Relaxed structures: Fr2CuF6

In Fr2CuF6, one F atom in 24 was replaced by O, Cl or Se. All runs used one cell of 36 atoms, in which the atoms and the lattice relaxed.

O substituting for F in Fr2CuF6 (Fm-3m), 1 in 24, spin-polarized, relaxed in r2SCAN:
{"group": "P4mm", "cell": {"a": 9.242, "c": 8.905}, "sites": [["Cu", "1a", 0, 0, 0.0024], ["Cu", "1b", 0.5, 0.5, 0.0002], ["Cu", "2c", 0, 0.5, 0.5012], ["F", "1a", 0, 0, 0.2111], ["F", "1a", 0, 0, 0.7925], ["F", "1b", 0.5, 0.5, 0.1998], ["F", "2c", 0, 0.5, 0.3034], ["F", "2c", 0, 0.5, 0.699], ["F", "4e", 0, 0.1973, 0.0019], ["F", "4e", 0, 0.2998, 0.5007], ["F", "4f", 0.2026, 0.5, 0.5018], ["F", "4f", 0.2987, 0.5, 0.9928], ["Fr", "4d", 0.2439, 0.2439, 0.7473], ["Fr", "4d", 0.2495, 0.2495, 0.2516], ["O", "1b", 0.5, 0.5, 0.8022]]}

O substituting for F in Fr2CuF6 (Fm-3m), 1 in 24, spin-polarized, relaxed in PBEsol:
{"group": "P4mm", "cell": {"a": 9.11, "c": 8.973}, "sites": [["Cu", "1a", 0, 0, 0], ["Cu", "1b", 0.5, 0.5, 0], ["Cu", "2c", 0, 0.5, 0.5012], ["F", "1a", 0, 0, 0.2056], ["F", "1a", 0, 0, 0.7937], ["F", "1b", 0.5, 0.5, 0.2001], ["F", "2c", 0, 0.5, 0.2993], ["F", "2c", 0, 0.5, 0.7031], ["F", "4e", 0, 0.201, 0.9996], ["F", "4e", 0, 0.2981, 0.5011], ["F", "4f", 0.2036, 0.5, 0.5016], ["F", "4f", 0.2949, 0.5, 0.9956], ["Fr", "4d", 0.247, 0.247, 0.7496], ["Fr", "4d", 0.2501, 0.2501, 0.2496], ["O", "1b", 0.5, 0.5, 0.8052]]}

Cl substituting for F in Fr2CuF6 (Fm-3m), 1 in 24, spin-polarized, relaxed in r2SCAN:
{"group": "P4mm", "cell": {"a": 9.404, "c": 8.709}, "sites": [["Cl", "1b", 0.5, 0.5, 0.7392], ["Cu", "1a", 0, 0, 0.0144], ["Cu", "1b", 0.5, 0.5, 0.9884], ["Cu", "2c", 0, 0.5, 0.5017], ["F", "1a", 0, 0, 0.2158], ["F", "1a", 0, 0, 0.8117], ["F", "1b", 0.5, 0.5, 0.1944], ["F", "2c", 0, 0.5, 0.2996], ["F", "2c", 0, 0.5, 0.7038], ["F", "4e", 0, 0.198, 0.0134], ["F", "4e", 0, 0.2983, 0.5004], ["F", "4f", 0.1939, 0.5, 0.5028], ["F", "4f", 0.3021, 0.5, 0.9876], ["Fr", "4d", 0.2363, 0.2363, 0.7509], ["Fr", "4d", 0.2525, 0.2525, 0.2513]]}

Cl substituting for F in Fr2CuF6 (Fm-3m), 1 in 24, spin-polarized, relaxed in PBEsol:
{"group": "P4mm", "cell": {"a": 9.299, "c": 8.749}, "sites": [["Cl", "1b", 0.5, 0.5, 0.7416], ["Cu", "1a", 0, 0, 0.0125], ["Cu", "1b", 0.5, 0.5, 0.9903], ["Cu", "2c", 0, 0.5, 0.5017], ["F", "1a", 0, 0, 0.2169], ["F", "1a", 0, 0, 0.8066], ["F", "1b", 0.5, 0.5, 0.1986], ["F", "2c", 0, 0.5, 0.2978], ["F", "2c", 0, 0.5, 0.7056], ["F", "4e", 0, 0.2004, 0.0115], ["F", "4e", 0, 0.2965, 0.5008], ["F", "4f", 0.1973, 0.5, 0.5027], ["F", "4f", 0.3011, 0.5, 0.9892], ["Fr", "4d", 0.2362, 0.2362, 0.7498], ["Fr", "4d", 0.2518, 0.2518, 0.2519]]}

Cl substituting for F in Fr2CuF6 (Fm-3m), 1 in 24, spin-polarized, relaxed in r2SCAN+rVV10:
{"group": "P4mm", "cell": {"a": 9.294, "c": 8.558}, "sites": [["Cl", "1b", 0.5, 0.5, 0.7332], ["Cu", "1a", 0, 0, 0.0158], ["Cu", "1b", 0.5, 0.5, 0.9865], ["Cu", "2c", 0, 0.5, 0.5019], ["F", "1a", 0, 0, 0.2205], ["F", "1a", 0, 0, 0.8097], ["F", "1b", 0.5, 0.5, 0.1962], ["F", "2c", 0, 0.5, 0.2962], ["F", "2c", 0, 0.5, 0.7075], ["F", "4e", 0, 0.2, 0.0146], ["F", "4e", 0, 0.2965, 0.5], ["F", "4f", 0.1963, 0.5, 0.5036], ["F", "4f", 0.3001, 0.5, 0.986], ["Fr", "4d", 0.2363, 0.2363, 0.7514], ["Fr", "4d", 0.2532, 0.2532, 0.2512]]}
